Relaxed point defects in La4NiO8 (Cmmm)

Each is one defect in a periodic cell, named by the atoms that it adds and removes. Nearby atoms may have rearranged, and its site needn't be the most stable one. Unless it was free, the lattice is the bulk crystal's, which may come from another functional.

One O vacancy (La24Ni6O47, net moment 2 μB), relaxed in r2SCAN+U:
77
Lattice="0 0 -10.6294 -7.96 6.358 -5.3147 15.9199 0 10.6294" pbc="T T T"
La -5.303 4.668 -10.774
O -2.647 4.38 -10.719
Ni 0.073 0 -10.563
O 0.173 2.031 -10.492
O -2.667 2.409 -8.336
La -2.598 4.68 -8.02
La 2.571 4.663 -7.951
La -0.134 1.772 -7.915
O 2.492 2.363 -7.894
O -0.129 3.995 -7.684
O 1.252 0 -6.669
O 3.988 0 -6.655
La 2.657 1.69 -5.459
Ni 5.312 0 -5.384
O 5.312 1.978 -5.404
La -5.186 4.557 -5.435
La 5.333 4.663 -5.383
Ni 0.022 0 -5.296
O 0.03 1.98 -5.258
O -2.675 4.067 -5.334
O 2.662 4.358 -5.316
La -0.048 4.671 -5.309
O 8.133 4.327 -5.177
O 1.407 0 -4.093
O 4.004 0 -4.121
O 6.634 0 -4.126
O 9.252 0 -4.093
O 5.293 3.948 -3.021
La 5.362 1.678 -2.705
O -2.815 2.376 -2.686
La -2.675 4.658 -2.716
La 2.799 4.691 -2.682
La 0.152 1.676 -2.612
La 10.531 1.695 -2.636
O 10.452 3.995 -2.579
La 7.826 4.586 -2.6
O 2.608 2.421 -2.479
O -0.135 3.921 -2.525
O 7.83 2.363 -2.369
O 4.033 0 -1.367
O 11.904 0 -1.294
O 6.615 0 -1.248
O 9.281 0 -1.239
O 1.45 0 -1.08
La 0.008 4.67 -0.164
La 13.293 1.695 -0.068
La 2.774 1.801 -0.12
Ni 5.262 0 -0.031
Ni 10.619 0 -0.003
La 7.912 1.687 0.006
O 10.622 2 -0.002
O 5.285 2.291 -0.02
O 2.66 4.388 0.002
O 7.99 4.378 0.057
La 5.314 4.689 0.224
O 3.839 0 1.187
O 11.987 0 1.21
O 6.563 0 1.266
O 9.334 0 1.296
O 14.706 0 1.304
La 5.285 1.7 2.599
La 10.759 1.667 2.633
O 5.145 3.982 2.629
La 8.112 4.681 2.702
O 7.825 2.437 2.79
O 10.568 3.937 2.835
O 6.623 0 3.972
O 9.356 0 3.988
O 11.976 0 4.086
O 14.575 0 4.126
La 7.968 1.688 5.151
Ni 10.614 0 5.315
O 10.619 1.97 5.316
La 13.274 1.669 5.539
O 11.861 0 6.65
O 14.715 0 6.693
O 14.677 0 9.351

Ca in place of one La atom (CaLa23Ni6O48, charge -1), loosely relaxed in r2SCAN:
78
Lattice="0 0 -10.6253 7.9601 6.3577 -5.3127 7.9601 -6.3577 -5.3127" pbc="T T T"
O 14.599 -0.013 -19.988
O 11.942 0.002 -17.199
O 14.599 -0.002 -17.201
O 10.606 -1.987 -15.952
O 7.958 -4.375 -15.934
La 13.253 -1.694 -15.924
Ni 10.607 -0.007 -15.942
La 13.267 1.673 -15.929
O 10.625 2.003 -15.939
O 6.635 -0.002 -14.685
O 9.284 -0.004 -14.684
O 11.926 -0.005 -14.67
O 14.596 -0.004 -14.673
La 7.963 -4.656 -13.275
O 5.334 -3.961 -13.348
O 10.573 -3.964 -13.34
La 5.402 -1.686 -13.302
La 10.519 -1.687 -13.297
La 5.295 1.694 -13.282
La 10.612 1.701 -13.281
O 10.621 3.963 -13.252
La 7.959 4.662 -13.282
O 7.963 2.395 -13.247
O 5.307 3.958 -13.247
O 7.944 -2.402 -12.977
O 3.989 -0.004 -11.903
O 6.621 0.031 -11.886
O 9.297 0.028 -11.885
O 11.929 -0.004 -11.902
O 14.598 -0.004 -11.89
La 2.66 -1.678 -10.662
La 13.261 -1.683 -10.652
O 7.959 -4.4 -10.618
O 5.301 -1.998 -10.633
O 10.619 -1.997 -10.633
La 7.959 -1.699 -10.601
Ni 5.296 0.009 -10.628
Ni 10.622 0.008 -10.626
La 2.63 1.704 -10.616
La 7.959 1.685 -10.612
La 13.285 1.703 -10.616
O 5.283 2.004 -10.625
O 10.634 2.004 -10.624
O 7.96 4.353 -10.625
Ni 7.959 6.351 -10.624
O 1.319 -0.014 -9.364
O 3.974 -0.002 -9.368
O 6.609 0.02 -9.357
O 9.309 0.022 -9.356
O 11.944 -0.004 -9.367
O 7.964 -2.404 -8.132
La 7.959 -4.664 -7.974
O 5.327 -3.969 -7.951
La 5.318 -1.69 -7.965
La 10.599 -1.69 -7.967
La 5.307 1.698 -7.976
La 10.617 1.698 -7.977
O 7.952 2.376 -8.026
O 5.328 3.969 -7.953
O 10.563 3.967 -7.953
La 7.957 4.644 -7.971
O 10.594 -3.967 -7.947
O 1.32 -0.003 -6.575
O 3.976 0.003 -6.575
O 6.615 0.005 -6.598
O 9.304 0.007 -6.597
Ca 7.961 -1.587 -5.415
O 5.316 -1.988 -5.326
La 2.667 -1.694 -5.298
Ni 5.31 -0.008 -5.317
La 7.957 1.616 -5.319
La 2.652 1.676 -5.302
O 5.292 2.002 -5.315
O 7.959 4.346 -5.318
Ni 7.959 6.352 -5.312
O 1.322 -0.004 -4.048
O 3.991 -0.006 -4.046
O 1.318 -0.002 -1.266

Ca in place of one La atom (CaLa23Ni6O48, charge +1), loosely relaxed in r2SCAN:
78
Lattice="0 0 -10.6253 7.9601 6.3577 -5.3127 7.9601 -6.3577 -5.3127" pbc="T T T"
O 14.619 0.027 -19.968
O 14.616 0.001 -17.215
O 11.907 0.124 -17.236
O 10.686 -1.985 -15.969
La 13.28 -1.668 -16.035
Ni 10.613 0.001 -15.932
La 13.347 1.688 -15.898
O 10.531 1.982 -15.887
O 7.935 4.353 -15.903
La 7.946 1.665 -15.756
O 11.982 0.029 -14.715
O 14.613 0.015 -14.677
O 9.314 -0.127 -14.628
O 6.58 -0.012 -14.641
Ca 8.141 -4.839 -13.275
O 6.11 -3.739 -13.265
O 7.239 -2.713 -13.317
La 10.859 -1.664 -13.285
La 5.115 -1.561 -13.282
La 5.155 1.733 -13.285
La 10.686 1.693 -13.294
O 7.958 2.38 -13.286
O 5.253 4.006 -13.311
O 10.626 3.971 -13.338
La 7.982 4.704 -13.283
O 10.427 -3.888 -13.24
O 9.319 -0.13 -11.939
O 6.581 -0.024 -11.93
O 11.983 0.019 -11.851
O 14.613 0.01 -11.885
O 3.931 0.048 -11.846
La 7.944 1.664 -10.844
La 13.341 1.695 -10.673
O 5.33 2.005 -10.651
O 10.533 1.986 -10.698
O 8.013 -4.379 -10.601
O 5.258 -1.983 -10.609
O 10.686 -1.983 -10.577
La 2.641 -1.699 -10.57
La 7.928 -1.711 -10.556
Ni 0.012 -0.003 -10.617
Ni 5.293 0.016 -10.624
Ni 10.614 0.002 -10.633
O 7.937 4.348 -10.643
Ni 7.972 6.337 -10.629
La 13.28 -1.656 -10.486
La 2.631 1.704 -10.525
O 1.335 -0.027 -9.355
O 6.639 -0.009 -9.389
O 9.249 -0.022 -9.411
O 4.01 0.052 -9.324
O 11.903 0.136 -9.326
La 8.087 -4.679 -7.973
O 5.261 -3.973 -7.974
O 7.981 -2.386 -7.991
La 5.262 -1.691 -7.973
La 10.604 -1.687 -7.957
La 5.479 1.689 -7.981
La 10.322 1.651 -7.966
O 10.816 3.867 -8.017
O 5.311 3.97 -8.035
La 7.861 4.676 -7.958
O 10.617 -3.955 -7.897
O 7.957 2.395 -7.907
O 1.333 -0.052 -6.583
O 4.008 0.033 -6.621
O 6.64 -0.023 -6.556
O 9.249 -0.04 -6.527
La 2.628 1.696 -5.459
O 8.015 -4.375 -5.352
La 7.923 -1.707 -5.372
O 5.26 -1.989 -5.33
La 2.639 -1.699 -5.327
Ni 5.293 0.019 -5.323
O 5.327 2.001 -5.313
O 3.933 0.056 -4.098
O 1.326 -0.057 -4.045
O 1.326 -0.061 -1.263

Ca in place of one La atom (CaLa23Ni6O48, atomic moments summing to 1 μB), loosely relaxed in r2SCAN:
78
Lattice="0 0 -10.6253 7.9601 6.3577 -5.3127 7.9601 -6.3577 -5.3127" pbc="T T T"
O 14.648 0.029 -19.937
O 14.636 -0.004 -17.209
O 11.892 0.138 -17.242
O 8.022 -4.374 -15.973
O 10.682 -1.98 -15.972
La 13.286 -1.668 -16.025
Ni 10.6 0.006 -15.937
La 13.349 1.699 -15.894
O 10.502 1.991 -15.89
O 7.953 4.371 -15.897
La 7.899 1.679 -15.783
O 6.586 -0.017 -14.652
O 11.966 0.036 -14.721
O 14.629 0.024 -14.673
O 9.309 -0.124 -14.629
Ca 8.165 -4.837 -13.27
La 10.853 -1.662 -13.298
La 5.136 -1.565 -13.307
La 5.181 1.741 -13.307
La 10.675 1.691 -13.302
O 7.919 2.38 -13.264
O 5.213 4.023 -13.278
O 10.61 3.972 -13.324
La 8.003 4.706 -13.277
O 10.463 -3.893 -13.231
O 6.155 -3.728 -13.161
O 7.277 -2.696 -13.209
O 9.307 -0.136 -11.942
O 3.943 0.036 -11.863
O 6.587 -0.023 -11.934
O 11.967 0.01 -11.86
O 14.621 0 -11.885
La 7.944 1.654 -10.854
O 5.335 1.994 -10.667
O 10.51 1.975 -10.701
O 8.043 -4.384 -10.591
O 5.263 -1.973 -10.61
O 10.658 -1.981 -10.569
La 2.646 -1.692 -10.571
La 7.918 -1.719 -10.567
Ni 0.023 -0.005 -10.611
Ni 5.295 0.018 -10.633
Ni 10.597 -0.003 -10.634
La 2.636 1.703 -10.556
La 13.337 1.672 -10.644
O 7.96 4.335 -10.633
La 13.272 -1.651 -10.449
O 1.352 -0.02 -9.356
O 6.637 0.001 -9.391
O 9.232 -0.02 -9.413
O 4.015 0.047 -9.331
O 11.874 0.138 -9.31
O 5.311 3.962 -8.249
O 5.232 -3.981 -8.15
La 8.095 -4.685 -7.97
O 7.941 -2.393 -7.981
La 5.27 -1.699 -7.957
La 10.312 1.647 -7.96
La 5.453 1.683 -7.966
O 10.822 3.858 -8.024
La 7.865 4.695 -7.965
O 10.595 -3.957 -7.863
La 10.603 -1.688 -7.946
O 7.949 2.411 -7.815
O 1.349 -0.053 -6.573
O 4.001 0.033 -6.622
O 6.633 -0.03 -6.57
O 9.24 -0.046 -6.533
La 2.66 1.696 -5.456
La 7.883 -1.71 -5.369
O 5.254 -2.288 -5.345
La 2.682 -1.708 -5.325
Ni 0.028 -0.023 -5.31
Ni 5.294 0.033 -5.329
O 5.331 2.285 -5.313
O 3.94 0.071 -4.093
O 1.341 -0.063 -4.039
O 1.331 -0.065 -1.264
